Relaxed surfaces of LaZnTaMgO6 (P42/n)

Miller indices refer to the conventional cell with roughly a = 7.7 Å, c = 8.0 Å. A slab's termination, or an adsorbate's site, needn't be the most stable one. Unless it was free, the lattice is the bulk crystal's, which may come from another functional.

A (001) slab (8 La, 8 Mg, 48 O, 8 Ta and 8 Zn atoms), relaxed in r2SCAN with the first 32 atoms held:
80
Lattice="7.68 0 0 0 7.68 0 0 0 31.5971" pbc="T T F"
O 4.214 5.691 13.123
O 7.306 5.829 13.123
O 5.791 0.501 13.571
O 5.729 3.339 13.571
Ta 0 0 13.804
Mg 3.84 0 13.804
Mg 0 3.84 13.804
Ta 3.84 3.84 13.804
O 1.951 4.341 14.037
O 1.889 7.179 14.037
O 0.374 1.851 14.484
O 3.466 1.989 14.484
La 5.76 1.92 15.619
O 4.259 4.365 15.698
O 7.261 7.155 15.698
Zn 1.92 1.92 15.799
Zn 5.76 5.76 15.799
O 7.155 4.259 15.9
O 4.365 7.261 15.9
La 1.92 5.76 15.978
O 1.989 0.374 17.113
O 1.851 3.466 17.113
O 4.341 1.889 17.56
O 7.179 1.951 17.56
Mg 0 0 17.793
Ta 3.84 0 17.793
Ta 0 3.84 17.793
Mg 3.84 3.84 17.793
O 0.501 5.729 18.027
O 3.339 5.791 18.027
O 5.829 4.214 18.474
O 5.691 7.306 18.474
O 7.211 4.711 8.048
O 4.309 6.809 8.048
La 1.92 5.76 8.12
Zn 5.76 5.76 8.811
O 1.962 0.183 9.109
O 1.878 3.657 9.109
O 4.297 1.883 9.563
O 7.223 1.957 9.563
Ta 3.794 0.092 9.697
Ta 0.046 3.748 9.697
Mg 0.099 0.11 10.008
Mg 3.741 3.73 10.008
O 3.337 5.685 10.073
O 0.503 5.835 10.073
O 5.776 4.271 10.4
O 5.744 7.249 10.4
La 5.76 1.92 11.578
O 3.346 0.382 11.66
O 0.494 3.458 11.66
Zn 5.76 5.76 11.816
O 0.434 0.582 11.935
Zn 1.92 1.92 11.882
O 3.406 3.258 11.935
La 1.92 5.76 11.946
La 5.76 1.92 19.643
O 3.301 0.366 19.666
Zn 1.92 1.92 19.724
O 0.539 3.474 19.666
Zn 5.76 5.76 19.747
O 0.402 0.581 19.941
O 3.438 3.259 19.941
La 1.92 5.76 19.988
O 4.212 5.725 21.13
O 7.308 5.795 21.13
O 5.746 0.485 21.545
O 5.774 3.355 21.545
Mg 0.028 3.858 21.578
Mg 3.812 7.662 21.578
Ta 3.914 3.983 21.932
Ta 7.606 7.537 21.932
O 1.985 4.154 22.059
O 1.855 7.366 22.059
O 3.689 1.779 22.497
O 0.151 2.061 22.497
Zn 1.92 1.92 22.759
La 5.76 1.92 23.576
O 4.44 3.975 23.702
O 7.08 7.545 23.702

A (001) slab (8 La, 8 Mg, 48 O, 8 Ta and 8 Zn atoms), relaxed in r2SCAN:
80
Lattice="7.68 0 0 0 7.68 0 0 0 31.5971" pbc="T T F"
O 3.967 5.886 7.406
O 4.313 2.301 7.776
Mg 3.585 0.18 7.989
Ta 3.665 4.146 8.054
O 1.888 4.138 8.295
O 1.818 0.577 8.627
La 5.859 1.815 9.672
La 1.302 6.186 9.695
O 4.307 4.354 9.784
O 6.989 7.33 9.927
O 4.277 7.438 9.86
Zn 1.833 1.875 9.999
O 6.99 4.303 9.99
Zn 5.662 5.887 10.008
O 1.747 3.42 11.129
O 1.83 0.374 11.381
O 4.272 1.925 11.427
O 7.08 1.996 11.609
Ta 3.709 0.001 11.805
Mg 3.707 3.88 11.761
Ta 7.603 3.914 11.808
Mg 7.52 0.046 11.967
O 0.417 5.78 12.026
O 3.258 5.828 11.958
O 5.737 4.252 12.521
O 5.559 7.334 12.534
La 5.591 1.991 13.619
O 3.269 0.518 13.699
O 0.451 3.494 13.718
Zn 1.819 1.977 13.768
Zn 5.648 5.779 13.828
O 0.313 0.592 13.927
O 3.335 3.372 13.885
La 1.84 5.817 13.967
O 4.102 5.749 15.108
O 7.216 5.889 15.116
O 5.696 0.568 15.579
O 5.63 3.399 15.572
Mg 3.751 0.05 15.819
Ta 7.572 0.055 15.797
Ta 3.732 3.895 15.8
Mg 7.591 3.89 15.778
O 1.856 4.408 16.018
O 1.79 7.239 16.025
O 0.262 1.909 16.489
O 3.376 2.049 16.481
La 5.68 1.977 17.63
O 4.153 4.432 17.67
O 7.175 7.212 17.712
Zn 1.808 1.939 17.769
Zn 5.659 5.817 17.829
O 7.109 4.358 17.898
O 4.291 7.334 17.879
La 1.751 5.831 17.978
O 1.897 0.412 19.076
O 1.719 3.494 19.063
O 4.257 1.94 19.571
O 7.097 1.988 19.64
Mg 3.68 3.886 19.63
Mg 7.547 0.04 19.836
Ta 3.763 0.074 19.789
Ta 7.548 3.841 19.792
O 3.24 5.836 19.988
O 5.67 4.214 20.216
O 0.432 5.765 20.171
O 5.587 7.26 20.468
O 3.15 0.463 21.607
Zn 1.822 2.047 21.589
Zn 5.673 5.715 21.598
O 3.149 3.49 21.67
O 0.437 3.598 21.737
O 0.467 0.514 21.814
La 5.142 2.346 21.902
La 2.019 5.655 21.925
O 5.658 4.417 22.97
O 5.728 0.298 23.302
Ta 7.505 0.306 23.543
Mg 7.425 4.02 23.608
O 0.473 6.141 23.821
O 0.127 2.046 24.191

A (001) slab (8 La, 8 Mg, 48 O, 8 Ta and 8 Zn atoms), relaxed in r2SCAN with the first 33 atoms held:
80
Lattice="7.68 0 0 0 7.68 0 0 0 30.4622" pbc="T T F"
O 4.341 1.889 12.256
O 7.179 1.951 12.256
Mg 0 0 12.49
Ta 3.84 0 12.49
Ta 0 3.84 12.49
Mg 3.84 3.84 12.49
O 0.501 5.729 12.723
O 3.339 5.791 12.723
O 5.829 4.214 13.17
O 5.691 7.306 13.17
La 5.76 1.92 14.305
O 3.315 0.419 14.383
O 0.525 3.421 14.383
Zn 1.92 1.92 14.484
Zn 5.76 5.76 14.484
O 0.419 0.525 14.585
O 3.421 3.315 14.585
La 1.92 5.76 14.664
O 4.214 5.691 15.799
O 7.306 5.829 15.799
O 5.791 0.501 16.246
O 5.729 3.339 16.246
Ta 0 0 16.479
Mg 3.84 0 16.479
Mg 0 3.84 16.479
Ta 3.84 3.84 16.479
O 1.951 4.341 16.712
O 1.889 7.179 16.712
O 0.374 1.851 17.16
O 3.466 1.989 17.16
La 5.76 1.92 18.295
O 4.259 4.365 18.373
O 7.261 7.155 18.373
O 3.778 5.748 8.023
O 0.061 5.772 8.022
O 5.821 0.268 8.239
O 5.698 3.573 8.238
Mg 7.636 3.891 8.547
Mg 3.883 7.629 8.547
Ta 3.929 4.036 8.636
Ta 7.59 7.485 8.636
O 0.12 1.872 8.926
O 3.719 1.969 8.927
O 1.949 3.89 8.951
O 1.89 7.631 8.952
Zn 1.92 1.92 9.603
La 5.76 1.92 10.208
O 4.27 4.368 10.479
O 7.249 7.152 10.479
O 7.121 4.282 10.624
La 1.92 5.76 10.625
Zn 5.76 5.76 10.635
O 4.399 7.239 10.624
O 2.005 0.262 11.952
O 1.835 3.578 11.951
Zn 1.919 1.917 18.347
Zn 5.739 5.8 18.272
O 7.148 4.311 18.581
La 2.037 5.788 18.575
O 4.321 7.234 18.65
O 1.876 3.45 19.74
O 2.003 0.423 19.771
O 7.241 1.967 20.215
O 4.398 1.877 20.348
Ta 0.084 3.829 20.366
Mg 0.099 0.025 20.469
Ta 3.745 0.116 20.538
Mg 3.793 3.74 20.49
O 0.606 5.745 20.74
O 3.506 5.75 20.849
O 5.782 4.005 21.067
O 5.771 7.483 21.178
Zn 5.567 5.724 21.581
O 0.364 3.609 22.328
O 3.215 0.25 22.377
La 6.132 1.895 22.365
O 0.388 0.738 22.52
Zn 1.927 1.905 22.505
O 3.106 3.455 22.51
La 1.993 5.442 22.615

A (101) slab (8 La, 8 Mg, 48 O, 8 Ta and 8 Zn atoms), relaxed in r2SCAN with the first 33 atoms held:
80
Lattice="7.68 0 0 0 11.0743 0 0 0 27.4363" pbc="T T F"
O 4.214 10.396 11.53
O 1.951 8.801 11.869
O 5.691 2.336 12.189
La 1.92 0.188 12.268
Zn 5.76 0.317 12.392
Mg 0 3.085 12.392
Ta 3.84 3.085 12.392
Zn 1.92 5.854 12.392
Mg 0 8.622 12.392
Ta 3.84 8.622 12.392
La 5.76 5.983 12.516
O 1.989 3.835 12.594
O 5.729 8.443 12.914
O 3.466 6.849 13.253
O 0.374 6.753 13.353
O 0.501 1.564 13.636
O 3.339 1.607 13.591
O 4.365 4.159 14.007
O 3.421 9.623 14.083
O 0.525 9.841 14.147
O 7.261 4.231 14.223
O 5.829 0.191 14.417
La 1.92 3.062 15.034
O 5.791 6.475 14.96
Ta 0 0.422 15.158
Mg 3.84 0.422 15.158
Zn 5.76 3.191 15.158
Ta 0 5.959 15.158
Mg 3.84 5.959 15.158
Zn 1.92 8.728 15.158
La 5.76 8.857 15.283
O 1.889 5.444 15.357
O 1.851 0.653 15.9
O 0.671 6.887 8.174
O 0.54 1.371 8.265
O 7.218 9.538 8.835
O 0.567 4.053 8.894
O 5.82 5.571 9.117
O 5.659 0.8 9.37
Ta 7.529 0.238 9.529
Ta 0.07 5.765 9.513
La 1.699 8.449 9.472
Zn 1.597 2.578 9.555
La 6.036 3.156 9.767
O 1.951 10.761 9.792
Mg 3.841 0.386 9.899
Mg 3.953 5.928 9.894
Zn 6.017 8.533 9.9
O 2.004 6.113 10.374
O 4.32 7.818 10.52
O 3.222 2.107 10.66
O 7.336 7.399 10.749
O 0.267 1.818 10.825
O 4.367 4.529 11.169
O 7.208 4.639 11.261
O 7.265 10.427 11.45
O 0.424 7.721 16.033
O 7.187 2.091 16.143
O 4.262 2.281 16.179
O 3.428 7.722 16.308
O 7.159 10.418 16.749
O 4.264 10.334 16.751
O 4.209 4.967 16.93
O 7.316 5.276 17.057
O 1.814 3.444 17.414
Zn 5.59 6.16 17.476
Mg 7.486 3.381 17.604
Mg 0.112 8.818 17.642
Zn 2.423 0.156 17.669
O 5.866 8.032 17.706
La 2.14 5.837 17.908
Ta 3.853 3.219 18.071
O 1.946 9.402 18.135
La 5.603 0.562 18.186
Ta 3.877 8.739 18.157
O 5.756 2.949 18.497
O 3.409 1.439 18.66
O 3.453 7.245 19.125
O 4.696 9.902 19.349
O 3.267 4.376 19.356

A (111) slab (12 La, 12 Mg, 72 O, 12 Ta and 12 Zn atoms), relaxed in r2SCAN with the first 44 atoms held:
120
Lattice="10.8611 0 0 5.4305 9.6513 0 0 0 29.108" pbc="T T F"
Mg 5.431 0.242 12.309
Mg 10.861 0.242 12.309
Mg 8.146 5.068 12.309
Mg 13.576 5.068 12.309
O 10.787 2.35 12.937
O 4.386 3.863 12.871
O 12.595 9.124 13.026
La 8.146 1.743 13.331
O 9.719 8.391 13.308
O 7.164 9.509 13.289
Zn 5.431 6.717 13.432
Zn 10.861 6.717 13.432
O 14.244 6.842 13.427
La 2.715 2.039 13.532
O 7.478 6.758 13.55
O 7.12 3.899 13.611
O 9.817 4.988 13.636
O 12.551 4.285 13.874
O 5.505 1.599 14.04
O 15.15 9.516 14.074
Ta 5.431 3.54 14.554
Ta 10.861 3.54 14.554
Ta 8.146 8.366 14.554
Ta 13.576 8.366 14.554
O 12.003 7.216 15.034
O 5.356 5.481 15.068
O 9.172 2.795 15.234
O 11.905 2.092 15.472
O 3.741 3.181 15.497
O 3.383 0.322 15.558
La 8.146 5.041 15.576
O 7.478 0.238 15.681
Zn 5.431 0.363 15.676
Zn 10.861 0.363 15.676
La 13.576 5.337 15.777
O 9.127 7.222 15.819
O 6.573 8.341 15.8
O 14.558 7.608 16.082
O 6.475 3.217 16.237
O 10.936 4.73 16.171
Mg 2.715 2.012 16.799
Mg 8.146 2.012 16.799
Mg 5.431 6.838 16.799
Mg 10.861 6.838 16.799
Mg 13.51 8.419 8.226
O 1.999 2.644 8.411
O 9.834 6.735 8.409
O 5.157 5.592 8.481
Mg 11.022 2.919 8.602
O 9.684 1.627 8.73
O 7.409 3.122 8.677
La 3.012 4.775 8.821
La 8.042 5.308 8.942
O 7.239 0.274 8.977
O 12.593 6.908 8.973
O 3.571 0.298 9.076
O 15.146 8.141 9.152
Zn 5.394 0.164 9.254
O 7.043 7.384 9.416
Zn 10.555 0.134 9.596
O 10.961 4.562 9.556
O 4.304 3.036 9.751
Ta 8.078 1.946 9.924
Ta 2.844 1.812 9.999
Ta 10.844 6.543 9.951
Ta 5.417 6.625 10.059
O 1.207 0.709 10.573
O 10.87 8.418 10.676
O 3.702 5.862 10.761
O 9.161 6.194 10.945
O 6.48 5.198 10.969
O 8.826 3.36 11.076
O 9.148 0.589 11.207
O 6.571 1.749 11.237
O 2.057 3.311 11.207
Zn 5.48 3.47 11.233
La 13.53 8.035 11.204
La 8.19 8.426 11.209
Zn 10.938 3.62 11.394
O 3.733 1.028 11.625
O 5.421 7.856 11.692
O 11.887 6.156 11.751
O 9.792 0.796 17.301
O 7.17 6.085 17.524
O 10.674 9.093 17.496
Zn 5.402 3.756 17.738
O 4.283 5.338 17.776
La 8.181 8.366 17.765
Zn 10.909 3.705 17.936
O 12.542 6.454 17.857
O 2.102 3.673 18.03
O 8.833 3.791 17.968
O 1.751 0.84 18.069
La 13.562 8.607 18.102
O 5.518 8.221 18.34
O 7.142 1.213 18.418
O 4.442 2.145 18.596
O 9.666 6.485 18.57
Ta 10.813 0.427 18.976
Ta 8.18 5.269 19.139
Ta 13.59 5.293 19.223
Ta 5.482 0.483 19.274
O 10.787 2.358 19.421
O 6.546 4.158 19.387
Zn 5.445 6.845 19.741
Zn 11.155 6.799 19.754
O 9.21 0.156 19.935
O 14.45 6.848 19.903
O 11.776 8.561 19.913
La 2.304 2.133 20.002
O 9.149 9.528 19.984
La 8.317 2.269 20.241
O 11.989 5.192 20.205
O 7.301 6.861 20.175
Mg 5.219 3.251 20.333
O 3.556 4.07 20.506
O 1.034 0.168 20.645
O 8.868 4.501 20.674
O 6.009 1.596 20.822
Mg 7.805 8.531 20.909

A (110) slab (8 La, 8 Mg, 48 O, 8 Ta and 8 Zn atoms), relaxed in r2SCAN with the first 30 atoms held:
80
Lattice="7.9786 0 0 0 10.8611 0 0 0 26.5011" pbc="T T F"
O 2.096 2.048 12.034
O 5.883 7.478 12.034
Zn 1.995 0 12.108
Zn 5.984 0 12.108
Mg 0 2.715 12.108
Ta 3.989 2.715 12.108
Zn 1.995 5.431 12.108
Zn 5.984 5.431 12.108
Mg 0 8.146 12.108
Ta 3.989 8.146 12.108
O 5.883 3.383 12.183
O 2.096 8.813 12.183
O 3.309 4.288 13.153
O 4.67 9.719 13.153
O 7.298 1.044 13.251
O 0.681 6.475 13.251
O 4.223 1.734 13.798
O 0.233 3.741 13.842
O 3.756 7.164 13.798
O 7.745 9.172 13.842
O 1.894 0.074 14.156
O 6.085 5.505 14.156
Ta 0 0 14.824
Mg 3.989 0 14.824
La 2.174 2.715 14.824
La 6.163 2.715 14.824
Ta 0 5.431 14.824
Mg 3.989 5.431 14.824
La 1.815 8.146 14.824
La 5.805 8.146 14.824
O 0.345 1.128 8.001
O 7.653 3.952 8.426
O 3.803 1.644 8.453
O 4.225 7.129 8.503
O 0.216 9.085 8.454
O 1.877 5.51 8.962
O 5.988 10.734 8.998
La 5.865 2.44 9.115
La 1.851 2.493 9.106
La 2.199 8.006 9.215
La 6.088 8.137 9.338
Ta 7.926 10.769 9.356
Mg 4.006 0.067 9.629
Mg 3.989 5.5 9.614
Ta 0.111 5.26 9.68
O 1.924 10.775 10.036
O 6.085 5.445 10.064
O 0.209 7.124 10.32
O 7.669 1.67 10.446
O 3.807 3.654 10.396
O 4.152 9.085 10.423
O 7.312 9.783 11.122
O 4.664 1.119 11.197
O 0.689 4.318 11.176
O 3.285 6.55 11.188
O 6.076 10.784 15.458
O 1.87 5.338 15.553
O 7.78 7.148 15.784
O 0.231 1.656 15.927
O 4.213 3.756 15.923
O 3.753 9.179 15.912
O 7.297 4.338 16.409
O 0.704 9.807 16.522
O 3.377 1.2 16.578
O 4.868 6.721 16.726
Zn 2.248 10.687 17.264
Zn 5.695 0.037 17.425
Mg 0.041 2.855 17.467
Zn 1.425 5.626 17.539
Ta 4.011 3.012 17.612
O 2.298 7.453 17.551
Mg 7.839 8.097 17.583
Ta 3.988 8.324 17.571
O 5.758 1.948 17.69
Zn 6.175 5.569 17.741
O 5.957 8.982 17.724
O 2.052 3.357 17.794
O 7.811 6.289 18.408
O 4.793 4.375 18.53
O 3.455 9.852 18.547

A (102) slab (12 La, 12 Mg, 72 O, 12 Ta and 12 Zn atoms), relaxed in r2SCAN with the first 49 atoms held:
120
Lattice="7.68 0 0 0 17.3085 0 0 0 27.0763" pbc="T T F"
Mg 0 0.27 11.512
Ta 3.84 0.27 11.512
O 1.889 8.372 11.536
Ta 0 8.924 11.512
Mg 3.84 8.924 11.512
O 5.791 9.476 11.489
O 3.421 12.739 11.665
O 0.525 12.926 11.795
O 1.989 0.916 11.944
O 0.501 15.739 12.205
O 3.339 15.795 12.176
Zn 1.92 2.893 12.397
Zn 1.92 11.548 12.397
O 5.829 14.189 12.506
La 5.76 2.976 12.556
La 5.76 11.63 12.556
O 1.951 5.853 12.845
O 4.214 7.473 13.033
O 7.306 7.596 12.969
O 0.419 10.263 12.951
O 3.315 10.263 13.179
Mg 0 5.517 13.282
Ta 3.84 5.517 13.282
Ta 0 14.171 13.282
Mg 3.84 14.171 13.282
O 4.365 0.771 13.386
O 3.466 3.561 13.532
O 7.261 0.771 13.614
O 0.374 3.438 13.596
O 5.729 5.18 13.72
La 1.92 8.057 14.009
La 1.92 16.712 14.009
O 1.851 14.153 14.059
Zn 5.76 8.14 14.168
Zn 5.76 16.794 14.168
O 4.341 12.547 14.389
O 7.179 12.602 14.36
O 5.691 10.118 14.621
O 7.155 15.416 14.77
O 4.259 15.603 14.9
O 5.791 2.661 15.029
O 1.889 1.557 15.076
Ta 0 2.109 15.053
Mg 3.84 2.109 15.053
Mg 0 10.763 15.053
Ta 3.84 10.763 15.053
O 3.421 5.924 15.205
O 0.525 6.111 15.336
O 1.989 11.409 15.484
O 4.309 11.473 8.11
O 0.519 2.357 8.455
O 0.708 5.285 8.724
La 6.13 1.088 9.103
O 5.793 3.62 9.108
La 5.433 9.702 9.068
Zn 1.708 1.106 9.226
O 1.923 12.561 9.282
Zn 1.895 10.585 9.404
O 4.18 14.357 9.495
O 3.22 0.032 9.63
Ta 7.674 3.844 9.638
O 7.332 14.379 9.559
O 0.329 17.11 9.586
Ta 3.905 12.522 9.673
O 4.311 7.61 9.915
O 0.151 10.31 9.939
Mg 7.622 12.51 9.911
Mg 3.962 3.702 10.045
La 1.681 15.121 10.088
O 7.353 7.605 10.168
O 5.733 11.991 10.234
La 1.988 6.324 10.34
O 3.505 10.366 10.258
O 1.971 3.755 10.531
Zn 5.811 14.987 10.516
Zn 5.767 6.426 10.585
O 4.422 2.042 10.861
O 7.229 2.145 10.924
O 5.675 16.944 11.029
O 7.161 4.976 11.238
O 4.271 5.144 11.374
Zn 1.892 4.698 15.699
O 0.529 8.996 15.698
O 3.404 9.013 15.838
Zn 2.061 13.449 15.818
La 5.706 13.723 15.91
La 5.8 4.879 16.098
O 5.806 7.402 16.074
O 0.452 3.514 16.414
O 1.87 16.355 16.403
O 4.16 0.635 16.473
O 3.371 3.425 16.587
Mg 7.571 16.127 16.647
O 7.307 0.869 16.717
Mg 3.748 7.153 16.761
Ta 0.006 7.347 16.909
O 7.398 11.387 17.05
Ta 3.832 16.047 17.005
O 4.384 11.138 17.107
O 3.5 13.978 17.071
O 0.385 14.066 17.147
Zn 5.873 9.964 17.345
O 5.712 15.687 17.289
O 1.868 7.556 17.511
La 1.801 9.856 17.512
Zn 5.584 1.552 17.579
La 2.071 1.196 17.685
O 7.274 5.874 17.943
O 4.202 5.628 17.987
O 5.872 3.457 18.125
O 7.152 8.856 18.105
Mg 0.091 4.074 18.327
Ta 0.068 12.691 18.315
Ta 3.737 3.826 18.39
Mg 3.903 12.613 18.408
O 3.17 16.58 18.621
O 4.001 1.98 18.87
O 1.918 3.688 18.922
O 1.794 12.08 18.909
O 5.982 12.833 18.917

A (120) slab (12 La, 12 Mg, 72 O, 12 Ta and 12 Zn atoms), relaxed in r2SCAN with the first 46 atoms held:
120
Lattice="7.9786 0 0 0 17.1729 0 0 0 25.9437" pbc="T T F"
O 2.096 15.596 11.053
Zn 1.995 4.293 11.255
Zn 5.984 4.293 11.255
La 1.815 12.88 11.255
La 5.805 12.88 11.255
O 2.096 10.163 11.456
O 7.298 17.068 11.62
O 4.223 8.39 11.716
O 7.745 14.135 11.917
O 6.085 2.374 11.973
O 3.309 5.645 12.008
Ta 0 1.717 12.113
Mg 3.989 1.717 12.113
Mg 0 10.304 12.113
Ta 3.989 10.304 12.113
O 4.67 14.962 12.219
O 1.894 1.06 12.254
O 0.233 6.472 12.309
O 3.756 12.217 12.51
O 0.681 3.54 12.606
O 5.883 10.444 12.77
La 2.174 7.728 12.972
La 6.163 7.728 12.972
Zn 1.995 16.314 12.972
Zn 5.984 16.314 12.972
O 5.883 5.011 13.174
O 0.681 11.916 13.337
O 3.756 3.239 13.434
O 0.233 8.983 13.635
O 4.67 0.493 13.725
O 1.894 14.395 13.69
Mg 0 5.152 13.831
Ta 3.989 5.152 13.831
Ta 0 13.738 13.831
Mg 3.989 13.738 13.831
O 3.309 9.811 13.936
O 7.745 1.32 14.026
O 6.085 13.082 13.971
O 4.223 7.065 14.227
O 7.298 15.561 14.324
O 2.096 5.292 14.487
La 1.815 2.576 14.689
La 5.805 2.576 14.689
Zn 1.995 11.162 14.689
Zn 5.984 11.162 14.689
O 2.096 17.032 14.891
La 5.676 6.272 7.964
O 4.268 1.663 8.198
O 7.18 10.121 8.221
O 1.987 3.035 8.276
O 7.708 6.979 8.444
O 6.244 12.7 8.378
Zn 7.086 14.622 8.432
O 3.444 15.997 8.617
O 1.97 11.16 8.714
Ta 7.933 11.712 8.744
O 0.003 16.495 8.72
Ta 3.792 3.398 8.847
O 3.737 5.31 8.775
O 4.668 8.008 8.823
Mg 3.972 11.932 8.814
O 5.973 3.646 8.901
Mg 0.124 3.546 8.992
La 2.106 0.602 9.137
O 0.631 13.598 9.127
La 6.123 0.728 9.408
Zn 5.941 9.26 9.52
Zn 2.04 9.423 9.627
O 5.922 15.267 9.877
O 3.77 13.486 9.969
O 0.164 1.947 10.124
O 0.683 4.99 10.083
O 1.895 7.62 10.248
O 4.67 10.778 10.25
Ta 0.06 6.832 10.295
Mg 3.846 6.861 10.311
Ta 3.987 15.458 10.319
O 6.062 6.119 10.485
O 3.454 3.045 10.64
O 7.74 11.511 10.582
Mg 0.095 15.57 10.585
O 4.226 0.221 10.737
O 7.296 8.635 10.854
O 7.175 6.805 15.16
O 7.767 3.895 15.321
O 6.035 9.253 15.295
O 3.43 12.416 15.313
O 4.214 15.177 15.277
Mg 7.878 17.093 15.457
Mg 4.141 8.618 15.574
Ta 7.861 8.589 15.641
Ta 4.043 17.142 15.588
O 4.604 4.698 15.674
O 1.848 7.865 15.748
O 0.192 13.428 15.799
O 0.755 10.381 15.892
O 3.784 1.908 15.964
O 5.885 17.16 16.096
Zn 2.567 5.907 16.32
Zn 5.807 6.206 16.619
La 2.191 14.594 16.593
La 6.183 14.702 16.557
O 5.956 11.898 16.679
Mg 0.109 11.818 16.916
O 0.655 1.853 16.957
Mg 4.025 3.466 17.13
O 4.039 7.081 17.099
O 3.756 10.012 17.141
Ta 3.934 11.948 17.054
O 0.339 15.961 17.124
Ta 7.843 3.754 17.175
O 2.026 4.199 17.203
O 6.086 3.054 17.31
O 3.225 16.702 17.349
Zn 1.521 0.319 17.525
O 7.958 8.519 17.543
O 2.065 12.228 17.65
O 7.293 5.433 17.712
O 4.322 13.682 17.762
La 2.196 8.531 17.905

A (100) slab (16 La, 16 Mg, 96 O, 16 Ta and 16 Zn atoms), relaxed in r2SCAN with the first 64 atoms held:
160
Lattice="7.9786 0 0 0 15.3599 0 0 0 31.1383" pbc="T T F"
O 4.223 1.889 13.148
O 5.883 7.261 13.125
O 4.223 9.569 13.148
O 5.883 14.941 13.125
O 6.085 4.365 13.23
O 6.085 12.045 13.23
O 0.681 5.691 13.275
O 0.681 13.371 13.275
Mg 0 0 13.649
Ta 3.989 0 13.649
Ta 0 3.84 13.649
Mg 3.989 3.84 13.649
Mg 0 7.68 13.649
Ta 3.989 7.68 13.649
Ta 0 11.52 13.649
Mg 3.989 11.52 13.649
O 7.298 1.989 14.023
O 7.298 9.669 14.023
O 1.894 3.315 14.069
O 3.756 5.791 14.15
O 1.894 10.995 14.069
O 3.756 13.471 14.15
O 2.096 0.419 14.174
O 2.096 8.099 14.174
O 4.67 0.374 15.5
O 7.745 4.341 15.538
O 4.67 8.054 15.5
O 7.745 12.021 15.538
Zn 1.995 1.92 15.569
Zn 5.984 1.92 15.569
O 4.67 3.466 15.638
La 1.815 5.76 15.569
La 5.805 5.76 15.569
O 7.745 7.179 15.6
Zn 1.995 9.6 15.569
Zn 5.984 9.6 15.569
O 4.67 11.146 15.638
La 1.815 13.44 15.569
La 5.805 13.44 15.569
O 7.745 14.859 15.6
O 2.096 3.421 16.964
O 3.756 5.729 16.988
O 2.096 11.101 16.964
O 3.756 13.409 16.988
O 1.894 0.525 17.07
O 7.298 1.851 17.115
O 1.894 8.205 17.07
O 7.298 9.531 17.115
Ta 0 0 17.489
Mg 3.989 0 17.489
Mg 0 3.84 17.489
Ta 3.989 3.84 17.489
Ta 0 7.68 17.489
Mg 3.989 7.68 17.489
Mg 0 11.52 17.489
Ta 3.989 11.52 17.489
O 0.681 5.829 17.863
O 6.085 7.155 17.909
O 0.681 13.509 17.863
O 6.085 14.835 17.909
O 4.223 1.951 17.99
O 5.883 4.259 18.014
O 4.223 9.631 17.99
O 5.883 11.939 18.014
O 7.795 12.034 7.842
O 7.83 14.832 7.839
O 4.251 8.425 7.878
O 4.756 11.316 8.027
La 1.659 13.347 7.995
La 6.061 13.34 8.005
Zn 2.794 9.488 8.345
Zn 5.664 9.584 8.288
O 3.832 5.528 9.004
O 3.807 13.524 9.118
O 2.172 11.151 9.177
O 1.97 0.273 9.406
O 1.738 8.253 9.439
O 7.242 9.427 9.359
O 7.549 1.953 9.484
Mg 4.14 7.343 9.558
Ta 0.083 0.183 9.663
O 2.077 3.405 9.662
Mg 0.046 11.399 9.745
Mg 0.103 3.859 9.881
Ta 3.871 3.972 9.945
Ta 4.039 11.704 9.872
Mg 3.953 15.346 9.95
Ta 0.029 7.597 9.991
O 0.647 13.403 10.118
O 6.091 14.891 10.08
O 4.255 1.963 10.161
O 0.541 5.795 10.204
O 6.075 7.234 10.286
O 4.226 9.777 10.301
O 5.875 4.145 10.411
O 5.917 12.037 10.356
La 6.157 1.946 11.639
O 3.265 11.985 11.642
O 0.243 0.422 11.655
La 2.153 1.913 11.664
O 3.382 4.374 11.75
Zn 5.973 5.694 11.682
O 0.263 8.155 11.738
La 2.23 9.618 11.713
La 6.132 9.581 11.739
O 0.229 10.953 11.744
Zn 1.867 13.548 11.676
Zn 6.159 13.551 11.71
O 0.245 3.338 11.8
Zn 1.974 5.801 11.764
O 3.306 7.321 11.772
O 3.303 14.973 11.811
O 3.292 11.9 19.311
O 0.249 0.508 19.367
La 6.134 1.833 19.418
O 3.324 4.279 19.353
Zn 1.874 5.63 19.393
Zn 6.11 5.763 19.404
O 3.274 7.226 19.405
O 0.213 8.187 19.393
La 2.131 9.651 19.399
O 0.257 11.082 19.365
Zn 1.962 13.481 19.45
La 2.267 1.825 19.488
O 0.27 3.325 19.477
La 6.15 9.687 19.489
Zn 6.017 13.435 19.494
O 3.343 14.929 19.524
O 6.045 11.903 20.794
O 5.854 15.002 20.8
O 4.298 2.017 20.874
O 5.82 7.276 20.907
O 0.502 13.455 20.946
O 6.16 4.432 20.977
O 0.689 5.667 20.987
O 4.163 9.501 20.966
Ta 3.863 7.611 21.119
Ta 0.112 11.556 21.176
Mg 3.938 11.591 21.243
Mg 4.029 4.012 21.254
Mg 0.143 15.352 21.293
Ta 0.105 3.754 21.362
Mg 7.906 7.878 21.482
O 1.892 11.074 21.491
Ta 4.002 15.045 21.479
O 7.419 9.806 21.622
O 2.105 0.55 21.703
O 7.351 1.931 21.764
O 1.993 3.45 21.774
O 2.1 7.909 21.84
O 3.741 13.347 21.999
O 3.817 5.952 22.176
Zn 5.671 2.028 22.711
Zn 3.024 2.027 22.753
O 4.434 0.601 23.153
O 4.538 3.507 23.236
O 7.843 4.297 23.246
La 5.947 5.553 23.195
La 1.595 5.952 23.194
O 7.668 7.044 23.31
